Relaxed surfaces of Cs3Ga13As10 (Pm-3)

Miller indices refer to the conventional cell with roughly a = 10.7 Å. A slab's termination, or an adsorbate's site, needn't be the most stable one. Unless it was free, the lattice is the bulk crystal's, which may come from another functional.

A (210) slab (60 As, 18 Cs and 78 Ga atoms), relaxed in r2SCAN+rVV10 with the first 60 atoms held:
156
Lattice="10.7922 0 0 0 24.1321 0 0 0 30.5041" pbc="T T F"
As 3.288 4.263 12.427
As 7.504 4.263 12.427
Ga 1.996 2.148 12.661
Ga 8.796 2.148 12.661
Ga 4.12 10.591 13.016
Ga 6.673 10.591 13.016
As 3.409 12.955 13.301
As 7.383 12.955 13.301
Ga 5.396 14.446 13.35
Cs 0 22.907 13.517
Cs 0 10.878 13.591
Cs 2.739 16.892 13.554
Cs 8.053 16.892 13.554
Ga 5.396 19.339 13.758
As 3.409 20.83 13.807
As 7.383 20.83 13.807
Ga 4.12 23.194 14.092
Ga 6.673 23.194 14.092
Ga 1.996 7.505 14.447
Ga 8.796 7.505 14.447
As 3.288 5.39 14.681
As 7.504 5.39 14.681
Cs 5.396 2.376 14.779
Ga 0 14.438 14.782
As 0 18.962 14.876
As 1.26 1.886 15.024
As 9.532 1.886 15.024
As 3.409 9.4 15.079
As 7.383 9.4 15.079
Ga 2.097 13.208 15.396
Ga 8.695 13.208 15.396
Ga 5.396 15.588 15.634
Ga 1.996 20.199 15.702
Ga 8.796 20.199 15.702
As 0 7.424 15.931
Ga 5.396 18.078 15.926
Ga 2.745 0 15.967
Ga 8.048 0 15.967
Ga 5.396 6.054 16.009
As 0 16.708 16.003
Ga 1.996 3.934 16.233
Ga 8.796 3.934 16.233
Ga 5.396 8.544 16.301
Ga 2.097 10.924 16.538
Ga 8.695 10.924 16.538
As 3.409 14.732 16.856
As 7.383 14.732 16.856
As 1.26 22.246 16.91
As 9.532 22.246 16.91
As 0 5.17 17.058
Ga 0 9.694 17.153
Cs 5.396 21.756 17.156
As 3.288 18.742 17.254
As 7.504 18.742 17.254
Ga 1.996 16.627 17.488
Ga 8.796 16.627 17.488
Ga 4.12 0.938 17.843
Ga 6.673 0.938 17.843
As 3.409 3.302 18.128
As 7.383 3.302 18.128
As 3.242 22.735 8.245
As 7.55 22.735 8.245
Cs 0 8.462 8.496
Ga 4.192 20.559 8.526
Ga 6.6 20.559 8.526
Cs 2.71 2.355 8.647
Cs 8.082 2.355 8.647
Cs 0 20.469 8.616
As 3.271 6.308 8.83
As 7.522 6.308 8.83
Ga 5.396 23.683 8.956
Ga 5.396 5.396 9.466
Ga 4.076 8.531 9.493
Ga 6.717 8.531 9.493
Cs 5.396 12.048 9.785
As 3.395 14.956 9.821
As 7.397 14.956 9.821
As 0 4.39 9.943
As 1.248 11.589 9.999
As 9.544 11.589 9.999
Ga 2.201 16.941 9.961
Ga 8.591 16.941 9.961
As 3.344 19.074 10.228
As 7.449 19.074 10.228
Ga 0 23.997 10.162
Ga 2.172 22.841 10.517
Ga 8.62 22.841 10.517
Ga 1.94 5.673 10.844
Ga 8.852 5.673 10.844
Ga 5.396 1.184 10.889
Ga 2.584 9.776 11.131
Ga 8.209 9.776 11.131
As 0 17.055 11.125
As 0 2.254 11.207
Ga 5.396 3.659 11.188
Ga 5.396 15.726 11.183
Ga 2.012 13.564 11.35
Ga 8.78 13.564 11.35
Ga 5.396 18.235 11.463
Ga 2.074 20.582 11.729
Ga 8.718 20.582 11.729
As 3.42 0.261 12.028
As 7.372 0.261 12.028
As 1.252 7.746 12.054
As 9.541 7.746 12.054
As 0 14.796 12.229
Ga 0 19.348 12.333
Cs 5.396 7.36 12.621
Ga 5.396 4.79 18.193
Cs 0 1.363 18.271
Cs 0 13.12 18.264
Cs 2.791 7.273 18.367
Cs 8.001 7.273 18.367
Ga 5.396 9.689 18.576
As 3.392 11.175 18.643
As 7.4 11.175 18.643
Ga 4.155 13.498 18.903
Ga 6.637 13.498 18.903
Ga 1.968 22.071 19.325
Ga 8.824 22.071 19.325
As 3.293 19.919 19.491
As 7.499 19.919 19.491
Ga 0 4.868 19.63
Cs 5.396 16.795 19.646
As 0 9.331 19.707
As 1.245 16.376 19.859
As 9.547 16.376 19.859
As 3.453 23.928 19.95
As 7.34 23.928 19.95
Ga 2.138 3.756 20.257
Ga 8.654 3.756 20.257
Ga 5.396 5.842 20.544
Ga 2.378 14.196 20.539
Ga 8.415 14.196 20.539
Ga 2.026 10.507 20.625
Ga 8.766 10.507 20.625
Ga 1.638 18.668 20.727
Ga 9.154 18.668 20.727
Ga 5.396 22.579 20.73
As 0 7.117 20.834
Ga 5.396 8.4 20.754
As 0 22.147 20.79
Ga 1.958 1.388 21.196
Ga 8.834 1.388 21.196
Ga 5.396 20.031 21.317
Ga 2.333 7.026 21.84
Ga 8.459 7.026 21.84
As 3.482 4.957 21.902
As 7.31 4.957 21.902
As 1.231 12.572 21.871
As 9.561 12.572 21.871
As 0 19.866 21.991
Ga 0 0.169 22.12
As 3.381 9.129 22.123
As 7.411 9.129 22.123
Cs 5.396 12.003 22.407

A (201) slab (60 As, 18 Cs and 78 Ga atoms), relaxed in r2SCAN+rVV10 with the first 64 atoms held:
156
Lattice="10.7922 0 0 0 24.1321 0 0 0 30.712" pbc="T T F"
As 1.26 6.297 12.526
As 9.532 6.297 12.526
Ga 1.996 3.934 12.788
Ga 8.796 3.934 12.788
As 0 2.449 12.869
Cs 5.396 6.051 13.016
Cs 2.739 0 13.053
Cs 8.053 0 13.053
Cs 5.396 18.081 13.09
As 0 21.683 13.237
Ga 1.996 20.199 13.319
Ga 8.796 20.199 13.319
As 1.26 17.835 13.581
As 9.532 17.835 13.581
As 3.409 9.4 13.942
As 7.383 9.4 13.942
Ga 5.396 2.372 14.239
Ga 2.097 11.495 14.195
Ga 8.695 11.495 14.195
Cs 0 14.442 14.241
Ga 5.396 22.053 14.358
Ga 4.12 15.017 14.529
Ga 6.673 15.017 14.529
Ga 1.996 7.505 14.574
Ga 8.796 7.505 14.574
As 3.288 3.7 14.903
As 7.504 3.7 14.903
As 0 1.322 15.123
As 3.409 20.83 15.214
As 7.383 20.83 15.214
Ga 5.396 9.449 15.433
Ga 0 10.88 15.425
Ga 5.396 0.204 15.5
Ga 2.745 16.892 15.466
Ga 8.048 16.892 15.466
Ga 0 22.905 15.508
As 3.409 12.955 15.719
As 7.383 12.955 15.719
As 0 8.331 15.81
As 3.288 5.953 16.03
As 7.504 5.953 16.03
Ga 1.996 2.148 16.359
Ga 8.796 2.148 16.359
Ga 4.12 18.768 16.404
Ga 6.673 18.768 16.404
Ga 5.396 11.732 16.575
Ga 5.396 7.281 16.694
Cs 0 19.342 16.691
Ga 2.097 22.29 16.738
Ga 8.695 22.29 16.738
As 3.409 0.253 16.991
As 7.383 0.253 16.991
As 1.26 15.95 17.352
As 9.532 15.95 17.352
Ga 1.996 13.586 17.614
Ga 8.796 13.586 17.614
As 0 12.102 17.696
Cs 5.396 15.704 17.843
Cs 5.396 3.601 17.916
Cs 2.739 9.653 17.88
Cs 8.053 9.653 17.88
Ga 1.996 5.719 18.145
Ga 8.796 5.719 18.145
As 0 7.204 18.064
Cs 5.396 8.582 8.144
Cs 5.396 20.811 8.07
Cs 2.642 14.592 8.341
Cs 8.151 14.592 8.341
As 0 12.182 8.421
As 1.283 8.167 8.592
As 9.509 8.167 8.592
As 3.492 23.873 8.777
As 7.3 23.873 8.777
Ga 1.661 10.522 8.878
Ga 9.131 10.522 8.878
Cs 0 4.761 9.198
Ga 4.146 5.437 9.738
Ga 6.647 5.437 9.738
Ga 2.228 1.469 9.799
Ga 8.565 1.469 9.799
Ga 2.127 22.136 9.81
Ga 8.665 22.136 9.81
Ga 5.396 17.225 9.875
As 3.198 18.284 9.918
As 7.594 18.284 9.918
Ga 5.396 12.557 9.963
As 0 15.795 10.231
As 3.44 11.155 10.408
As 7.352 11.155 10.408
Ga 2.655 7.302 10.541
Ga 8.137 7.302 10.541
Ga 5.396 23.926 10.459
Ga 0 1.135 10.709
As 3.422 3.326 10.843
As 7.37 3.326 10.843
Ga 0 13.322 10.757
Ga 5.396 14.906 10.756
As 0 22.749 10.94
As 3.307 20.456 11.195
As 7.486 20.456 11.195
Ga 1.926 16.683 11.459
Ga 8.866 16.683 11.459
Ga 4.137 9.061 11.582
Ga 6.655 9.061 11.582
Ga 5.396 2.063 11.72
Ga 5.396 21.79 11.833
Ga 2.1 12.653 11.937
Ga 8.693 12.653 11.937
Cs 0 9.657 11.951
As 3.395 14.788 12.159
As 7.397 14.788 12.159
As 1.256 3.366 18.441
As 9.536 3.366 18.441
As 3.425 18.986 18.774
As 7.367 18.986 18.774
Ga 2.117 21.108 18.998
Ga 8.675 21.108 18.998
Cs 0 24.081 18.962
Ga 5.396 12.02 19.091
Ga 5.396 7.598 19.222
Ga 4.15 0.578 19.386
Ga 6.643 0.578 19.386
Ga 1.905 17.147 19.512
Ga 8.888 17.147 19.512
As 3.334 13.387 19.706
As 7.458 13.387 19.706
As 0 11.036 19.982
As 3.431 6.298 20.086
As 7.361 6.298 20.086
Ga 0 8.511 20.215
Ga 0 20.405 20.209
Ga 5.396 18.856 20.283
Ga 2.576 2.275 20.414
Ga 8.217 2.275 20.414
Ga 5.396 9.89 20.451
As 3.445 22.626 20.508
As 7.348 22.626 20.508
As 0 17.983 20.778
Ga 2.251 11.595 20.951
Ga 8.541 11.595 20.951
As 3.167 15.493 21.008
As 7.626 15.493 21.008
Ga 5.396 16.509 21.023
Ga 5.396 21.201 20.964
Ga 2.244 8.184 21.091
Ga 8.548 8.184 21.091
Ga 4.1 4.122 21.219
Ga 6.693 4.122 21.219
Cs 0 4.832 21.849
Ga 1.619 23.146 22.012
Ga 9.174 23.146 22.012
As 3.492 9.926 22.123
As 7.3 9.926 22.123
As 1.24 1.404 22.347
As 9.552 1.404 22.347
As 0 21.483 22.516

A (221) slab (60 As, 18 Cs and 78 Ga atoms), relaxed in r2SCAN+rVV10:
156
Lattice="15.2625 0 0 7.6312 22.8937 0 0 0 27.227" pbc="T T F"
Cs 5.899 9.867 8.072
As 15.273 1.489 8.219
As 17.616 8.468 8.199
As 14.202 13.098 8.445
As 18.513 20.903 8.53
As 10.487 17.015 8.64
Ga 20.953 20.897 8.613
As 20.107 16.996 8.706
Ga 6.699 18.572 8.738
As 17.511 10.837 8.853
Cs 11.532 6.376 9.024
Ga 15.466 7.648 8.963
Ga 13.987 3.275 9.148
Cs 17.352 14.569 9.192
Ga 1.927 2.329 9.359
Ga 3.54 6.807 9.515
As 13.758 9.149 9.526
Ga 18.642 18.731 9.459
As 14.545 16.85 9.636
Ga 12.451 17.907 9.624
As 15.258 5.342 9.726
Cs 5.665 3.245 9.81
Ga 7.735 6.659 9.811
Ga 15.101 11.237 9.758
Ga 22.085 22.697 9.85
Ga 2.371 4.687 9.895
Ga 10.822 14.966 9.897
As 8.437 0.77 10.096
As 7.692 12.384 10.077
Ga 8.73 17.942 10.114
Ga 5.435 13.256 10.249
Ga 13.517 14.557 10.175
Ga 9.517 2.929 10.48
Ga 11.974 2.955 10.524
As 9.164 8.673 10.582
Ga 18.102 22.221 10.556
Cs 11.454 11.46 10.76
Ga 18.951 11.494 10.799
Ga 5.294 15.754 10.797
Ga 12.461 22.231 10.857
As 2.83 0.68 11.01
As 5.448 7.342 10.984
As 12.467 0.649 11.192
As 12.112 19.798 11.287
Ga 8.889 14.059 11.406
Ga 8.586 21.985 11.485
Ga 7.68 10.399 11.578
As 7.639 16.187 11.565
As 8.463 4.869 11.676
As 17.601 18.419 11.713
Ga 9.568 19.693 11.699
As 5.294 9.693 11.791
As 6.827 0.306 11.948
Ga 13.437 8.265 11.855
Ga 15.206 17.478 11.882
Ga 14.372 5.927 12
Cs 17.093 8.573 12.016
Cs 21.12 19.794 11.982
As 15.208 11.783 12.199
As 2.868 4.512 12.328
As 10.842 8.061 12.299
As 12.444 4.355 12.506
Ga 13.782 13.752 12.586
As 17.604 20.774 12.58
Ga 17.544 12.383 12.744
Ga 19.056 16.528 12.675
Ga 4.858 5.846 12.898
Cs 11.494 16.448 12.874
Ga 3.269 2.15 12.996
Ga 10.431 5.712 12.976
As 13.813 19.26 13.026
Ga 15.276 21.271 13.306
As 6.733 4.274 13.354
Ga 5.692 1.971 13.543
As 15.217 15.58 13.475
Ga 12.972 0.511 13.633
Ga 14.319 9.903 13.572
Cs 5.658 13.443 13.55
Ga 17.553 14.752 13.594
Cs 9.605 1.819 13.677
Ga 16.206 5.36 13.655
Ga 9.571 13.291 13.684
As 7.677 22.576 13.752
As 8.529 10.988 13.874
Ga 7.618 16.885 13.922
Ga 11.994 13.112 14.231
As 9.081 18.896 14.202
Ga 10.404 9.417 14.329
Ga 4.832 9.551 14.251
Cs 11.399 21.708 14.353
Ga 12.981 2.879 14.484
Ga 1.481 1.51 14.641
As 20.553 17.383 14.647
Ga 19.1 21.629 14.552
As 18.081 10.907 14.722
As 4.421 7.201 14.928
As 12.395 10.75 14.899
As 15.317 3.479 15.028
Cs 13.432 6.689 15.211
Ga 16.153 9.335 15.227
Cs 17.036 18.363 15.245
As 8.436 14.956 15.279
Ga 7.688 20.678 15.345
As 9.969 5.569 15.436
Ga 17.088 6.998 15.372
Ga 13.325 18.463 15.529
As 20.556 19.737 15.514
Ga 7.582 4.863 15.649
As 6.799 10.393 15.551
Ga 14.307 16.171 15.742
As 15.255 21.969 15.662
Ga 6.373 1.203 15.821
As 10.782 18.359 15.94
As 18.058 14.614 16.035
As 9.815 7.921 16.243
As 12.433 14.582 16.217
Ga 11.574 3.769 16.428
Ga 10.433 15.925 16.37
Ga 17.6 22.402 16.43
Cs 3.808 3.802 16.467
As 6.099 6.59 16.645
Ga 5.746 12.333 16.747
Ga 18.551 12.307 16.703
Ga 20.055 15.935 16.671
Ga 9.827 2.006 16.978
Ga 1.746 0.705 17.052
As 7.57 2.878 17.15
As 6.826 14.493 17.131
Ga 14.164 20.214 17.113
Ga 4.441 0.296 17.33
Ga 12.892 10.575 17.332
Ga 7.527 8.604 17.416
Cs 9.597 12.017 17.417
Ga 16.071 15.459 17.377
Ga 15.424 4.025 17.469
As 15.267 9.921 17.501
Ga 10.442 20.249 17.603
As 8.349 21.306 17.591
As 16.767 6.113 17.701
Ga 11.722 8.456 17.713
Ga 19.515 19.426 17.768
Ga 13.335 12.934 17.868
Cs 13.173 0.694 18.035
Ga 16.538 11.988 18.079
Cs 3.731 8.887 18.203
Ga 15.059 7.615 18.264
As 13.014 4.426 18.374
Ga 16.195 19.584 18.49
As 18.049 21.161 18.521
Ga 17.203 17.259 18.614
As 12.407 21.141 18.587
As 19.643 17.253 18.697
As 1.061 2.164 18.782
As 12.909 6.795 19.028
As 15.252 13.773 19.008
Cs 9.363 5.396 19.155

A (302) slab (80 As, 24 Cs and 104 Ga atoms), relaxed in r2SCAN+rVV10 with the first 90 atoms held:
208
Lattice="10.7922 0 0 0 38.9119 0 0 0 30.2439" pbc="T T F"
Ga 4.12 28.187 12.462
Ga 6.673 28.187 12.462
Ga 2.097 11.184 12.563
Ga 8.695 11.184 12.563
Ga 1.996 15.191 12.682
Ga 8.796 15.191 12.682
Ga 5.396 22.55 12.669
Cs 5.396 4.513 12.843
As 3.288 19.008 12.828
As 7.504 19.008 12.828
Ga 0 23.972 12.838
As 0 21.394 12.904
As 3.409 13.232 13.074
As 7.383 13.232 13.074
Ga 5.396 35.19 13.165
As 3.409 25.993 13.388
As 7.383 25.993 13.388
Ga 5.396 0.71 13.6
Ga 2.745 29.932 13.625
Ga 8.048 29.932 13.625
Ga 5.396 20.243 13.651
As 3.409 33.871 13.863
As 7.383 33.871 13.863
Ga 5.396 24.674 14.085
As 3.409 7.721 14.176
As 7.383 7.721 14.176
As 0 38.471 14.347
As 3.288 1.945 14.423
As 7.504 1.945 14.423
Cs 5.396 16.44 14.408
Ga 0 35.893 14.412
Ga 1.996 5.762 14.568
Ga 8.796 5.762 14.568
Ga 5.396 37.314 14.582
Ga 2.097 9.768 14.688
Ga 8.695 9.768 14.688
Ga 4.12 31.677 14.789
Ga 6.673 31.677 14.789
As 1.26 16.136 14.864
As 9.532 16.136 14.864
Ga 1.996 18.513 14.897
Ga 8.796 18.513 14.897
As 0 19.996 15.001
Cs 0 12.687 15.099
Cs 2.739 22.449 15.122
Cs 8.053 22.449 15.122
Cs 0 32.211 15.145
As 0 24.902 15.243
Ga 1.996 26.385 15.347
Ga 8.796 26.385 15.347
As 1.26 28.763 15.38
As 9.532 28.763 15.38
Ga 4.12 13.221 15.455
Ga 6.673 13.221 15.455
Ga 2.097 35.13 15.556
Ga 8.695 35.13 15.556
Ga 1.996 0.225 15.676
Ga 8.796 0.225 15.676
Ga 5.396 7.584 15.662
As 3.288 4.042 15.821
As 7.504 4.042 15.821
Ga 0 9.005 15.832
Cs 5.396 28.458 15.836
As 0 6.428 15.897
As 3.409 37.177 16.067
As 7.383 37.177 16.067
Ga 5.396 20.224 16.159
As 3.409 11.027 16.381
As 7.383 11.027 16.381
Ga 5.396 5.277 16.644
Ga 2.745 14.966 16.619
Ga 8.048 14.966 16.619
Ga 5.396 24.655 16.593
As 3.409 18.905 16.856
As 7.383 18.905 16.856
Ga 5.396 9.708 17.079
As 3.409 31.667 17.17
As 7.383 31.667 17.17
As 0 23.505 17.34
Cs 5.396 1.474 17.401
Ga 0 20.927 17.406
As 3.288 25.891 17.416
As 7.504 25.891 17.416
Ga 5.396 22.348 17.575
Ga 1.996 29.708 17.561
Ga 8.796 29.708 17.561
Ga 2.097 33.714 17.681
Ga 8.695 33.714 17.681
Ga 4.12 16.711 17.782
Ga 6.673 16.711 17.782
As 3.46 37.664 7.953
As 7.332 37.664 7.953
Cs 5.396 7.776 8.279
As 1.252 7.251 8.72
As 9.54 7.251 8.72
Cs 0 3.72 8.84
As 0 11.31 9.039
Ga 2.315 35.86 9.042
Ga 8.477 35.86 9.042
Ga 2.223 0.307 9.217
Ga 8.569 0.307 9.217
Ga 1.6 9.588 9.344
Ga 9.192 9.588 9.344
Ga 4.107 4.342 9.494
Ga 6.685 4.342 9.494
Ga 5.396 37.524 9.592
As 3.362 33.929 9.847
As 7.43 33.929 9.847
As 0 36.269 10.001
Ga 0 38.78 10.105
As 3.425 2.107 10.385
As 7.367 2.107 10.385
Ga 2.601 6.113 10.52
Ga 8.191 6.113 10.52
Ga 5.396 11.421 10.626
Ga 5.396 35.236 10.648
As 3.466 9.896 10.863
As 7.326 9.896 10.863
As 3.565 22.672 10.909
As 7.227 22.672 10.909
Ga 5.396 0.709 11.073
Cs 5.396 31.404 11.134
Ga 5.396 16.06 11.189
As 3.159 17.028 11.345
As 7.634 17.028 11.345
As 0 14.563 11.366
Ga 0 12.092 11.475
Ga 5.396 13.642 11.638
Ga 4.139 7.688 11.783
Ga 6.653 7.688 11.783
Ga 2.17 20.911 11.763
Ga 8.622 20.911 11.763
Cs 0 27.703 11.775
As 1.262 31.026 11.795
As 9.53 31.026 11.795
Ga 2.023 33.406 11.86
Ga 8.769 33.406 11.86
As 0 34.89 12.039
Ga 2.27 24.281 12.064
Ga 8.522 24.281 12.064
As 0 0.994 12.333
As 1.261 4.839 12.347
As 9.531 4.839 12.347
Cs 0 8.261 12.257
Cs 2.798 37.268 12.297
Cs 7.994 37.268 12.297
Ga 1.999 2.475 12.364
Ga 8.793 2.475 12.364
As 1.272 1.146 17.905
As 9.52 1.146 17.905
Ga 2.001 3.517 17.886
Ga 8.791 3.517 17.886
As 0 4.995 17.914
Cs 2.793 7.636 17.947
Cs 7.999 7.636 17.947
Cs 0 36.668 18.006
As 0 10.005 18.212
Ga 2.272 20.612 18.184
Ga 8.52 20.612 18.184
Ga 2.026 11.481 18.386
Ga 8.766 11.481 18.386
As 1.254 13.86 18.44
As 9.538 13.86 18.44
Cs 0 17.195 18.416
Ga 2.147 23.994 18.516
Ga 8.645 23.994 18.516
Ga 4.139 37.218 18.457
Ga 6.654 37.218 18.457
Ga 5.396 31.295 18.572
Ga 0 32.886 18.748
As 3.174 27.881 18.9
As 7.618 27.881 18.9
As 0 30.374 18.863
Cs 5.396 13.479 19.067
Ga 5.396 28.853 19.058
Ga 5.396 5.285 19.173
As 3.568 22.23 19.334
As 7.224 22.23 19.334
As 3.454 34.995 19.38
As 7.339 34.995 19.38
Ga 5.396 9.667 19.603
Ga 5.396 33.526 19.685
Ga 2.653 38.819 19.729
Ga 8.139 38.819 19.729
As 3.412 3.907 19.871
As 7.38 3.907 19.871
Ga 0 6.134 20.145
As 0 8.642 20.257
As 3.364 10.975 20.404
As 7.428 10.975 20.404
Ga 4.132 1.687 20.73
Ga 6.66 1.687 20.73
Ga 5.396 7.379 20.663
Ga 2.216 5.702 21.042
Ga 8.577 5.702 21.042
Cs 2.599 31.248 21.001
Cs 8.193 31.248 21.001
Ga 1.656 35.422 20.955
Ga 9.137 35.422 20.955
Ga 2.315 9.049 21.213
Ga 8.477 9.049 21.213
As 0 33.716 21.214
Cs 0 2.319 21.366
As 1.279 37.721 21.547
As 9.513 37.721 21.547
Cs 5.396 37.267 21.945
As 3.46 7.247 22.307
As 7.332 7.247 22.307

A (320) slab (80 As, 24 Cs and 104 Ga atoms), relaxed in r2SCAN+rVV10 with the first 90 atoms held:
208
Lattice="10.7922 0 0 0 38.9119 0 0 0 30.2387" pbc="T T F"
As 1.26 3.251 12.453
As 9.532 3.251 12.453
As 3.288 20.254 12.574
As 7.504 20.254 12.574
As 0 8.858 12.666
As 3.409 16.225 12.677
As 7.383 16.225 12.677
Ga 2.097 12.407 12.834
Ga 8.695 12.407 12.834
Ga 5.396 7.509 12.913
Ga 5.396 10.016 12.894
Cs 0 26.962 12.909
Ga 1.996 18.184 13.069
Ga 8.796 18.184 13.069
As 0 35.143 13.182
Ga 1.996 5.433 13.398
Ga 8.796 5.433 13.398
Ga 2.745 1.497 13.623
Ga 8.048 1.497 13.623
Ga 0 11.263 13.597
Ga 0 30.642 13.649
Ga 1.996 36.472 13.847
Ga 8.796 36.472 13.847
As 0 6.762 14.064
Ga 1.996 23.721 14.176
Ga 8.796 23.721 14.176
Cs 0 14.943 14.337
Ga 5.396 34.396 14.332
Ga 2.097 29.498 14.411
Ga 8.695 29.498 14.411
Ga 5.396 31.889 14.351
As 3.409 25.68 14.568
As 7.383 25.68 14.568
As 0 33.047 14.579
As 3.288 21.651 14.671
As 7.504 21.651 14.671
As 1.26 38.654 14.792
As 9.532 38.654 14.792
As 3.409 12.918 14.882
As 7.383 12.918 14.882
Ga 4.12 15.3 14.871
Ga 6.673 15.3 14.871
Ga 5.396 11.433 15.018
Cs 2.739 8.98 15.119
Cs 8.053 8.98 15.119
Cs 5.396 18.673 15.142
Cs 5.396 38.198 15.097
Ga 5.396 6.527 15.22
Ga 4.12 2.66 15.367
Ga 6.673 2.66 15.367
As 3.409 5.041 15.357
As 7.383 5.041 15.357
As 1.26 18.217 15.446
As 9.532 18.217 15.446
As 3.288 35.22 15.568
As 7.504 35.22 15.568
As 0 23.825 15.659
As 3.409 31.191 15.67
As 7.383 31.191 15.67
Ga 2.097 27.373 15.827
Ga 8.695 27.373 15.827
Cs 0 3.016 15.902
Ga 5.396 22.475 15.906
Ga 5.396 24.982 15.887
Ga 1.996 33.15 16.062
Ga 8.796 33.15 16.062
As 0 11.198 16.175
Ga 1.996 20.399 16.391
Ga 8.796 20.399 16.391
Ga 0 6.696 16.642
Ga 2.745 16.463 16.616
Ga 8.048 16.463 16.616
Ga 0 26.229 16.59
Ga 1.996 12.527 16.841
Ga 8.796 12.527 16.841
As 0 21.728 17.057
Ga 1.996 38.687 17.17
Ga 8.796 38.687 17.17
Ga 5.396 7.943 17.345
Ga 5.396 10.45 17.326
Cs 0 29.909 17.33
Ga 2.097 5.552 17.404
Ga 8.695 5.552 17.404
As 3.409 1.734 17.561
As 7.383 1.734 17.561
As 0 9.101 17.573
As 3.288 36.618 17.664
As 7.504 36.618 17.664
As 1.26 14.708 17.785
As 9.532 14.708 17.785
Cs 0 23.924 8.134
As 3.478 34.724 8.317
As 7.315 34.724 8.317
Ga 2.325 32.645 8.646
Ga 8.467 32.645 8.646
As 3.247 21.839 8.743
As 7.545 21.839 8.743
As 3.38 30.557 8.666
As 7.413 30.557 8.666
Cs 5.396 27.679 8.909
Cs 2.707 17.974 9.012
Cs 8.086 17.974 9.012
Ga 4.077 24.117 9.141
Ga 6.715 24.117 9.141
As 1.245 27.21 9.271
As 9.547 27.21 9.271
Ga 5.396 21.07 9.453
As 0 32.662 9.668
Ga 5.396 33.968 9.798
Ga 5.396 31.449 9.933
Ga 0 15.788 10.143
Ga 2.22 35.673 10.063
Ga 8.572 35.673 10.063
As 0 20.051 10.163
Ga 2.025 29.346 10.333
Ga 8.767 29.346 10.333
Ga 2.587 25.555 10.601
Ga 8.206 25.555 10.601
Ga 0 34.949 10.704
Ga 1.924 21.457 10.84
Ga 8.868 21.457 10.84
Cs 0 0.145 11.081
As 0 30.637 11.067
Ga 5.396 19.64 11.42
As 3.472 10.833 11.511
As 7.32 10.833 11.511
Ga 1.714 14.574 11.524
Ga 9.078 14.574 11.524
As 0 18.003 11.593
As 3.348 6.654 11.735
As 7.444 6.654 11.735
Ga 2.315 8.782 11.692
Ga 8.478 8.782 11.692
Ga 5.396 17.214 11.759
As 1.251 23.667 11.78
As 9.541 23.667 11.78
Ga 4.119 0.291 11.886
Ga 6.673 0.291 11.886
Cs 5.396 3.811 11.87
As 3.403 36.846 11.865
As 7.389 36.846 11.865
Ga 5.396 35.322 11.98
Ga 5.396 30.434 12.241
Cs 2.791 32.712 12.217
Cs 8.001 32.712 12.217
Cs 5.396 23.369 12.388
Ga 4.127 26.618 12.351
Ga 6.665 26.618 12.351
As 3.398 28.968 12.365
As 7.395 28.968 12.365
As 3.4 27.898 17.867
As 7.392 27.898 17.867
Ga 4.124 30.254 17.889
Ga 6.668 30.254 17.889
Cs 5.396 33.52 17.878
Cs 2.792 24.157 18.023
Cs 8.001 24.157 18.023
Ga 5.396 26.436 17.999
Ga 4.127 17.664 18.345
Ga 6.665 17.664 18.345
Ga 5.396 21.542 18.254
Cs 5.396 14.141 18.404
As 3.405 20.018 18.371
As 7.388 20.018 18.371
Ga 5.396 0.705 18.455
As 3.345 11.301 18.504
As 7.448 11.301 18.504
As 1.246 33.214 18.455
As 9.546 33.214 18.455
Ga 2.314 9.171 18.55
Ga 8.478 9.171 18.55
As 0 38.76 18.63
Ga 1.917 3.416 18.739
Ga 8.875 3.416 18.739
As 3.478 7.124 18.734
As 7.314 7.124 18.734
Ga 5.396 37.229 18.852
Cs 0 17.803 19.186
As 0 26.227 19.17
Ga 1.901 35.445 19.415
Ga 8.891 35.445 19.415
Ga 0 21.918 19.536
Ga 2.57 31.314 19.625
Ga 8.222 31.314 19.625
Ga 0 2.15 19.712
Ga 2.027 27.517 19.9
Ga 8.765 27.517 19.9
Ga 2.22 21.192 20.172
Ga 8.572 21.192 20.172
As 0 36.84 20.164
Ga 5.396 25.413 20.303
Ga 5.396 22.895 20.438
As 0 24.202 20.57
Ga 5.396 35.823 20.821
As 1.239 29.659 20.942
As 9.554 29.659 20.942
Ga 4.08 32.728 21.074
Ga 6.712 32.728 21.074
Cs 5.396 29.194 21.346
As 3.265 34.976 21.456
As 7.528 34.976 21.456
Ga 2.326 24.218 21.59
Ga 8.466 24.218 21.59
As 3.382 26.305 21.567
As 7.41 26.305 21.567
As 3.478 22.139 21.918
As 7.315 22.139 21.918
Cs 0 33.006 22.14
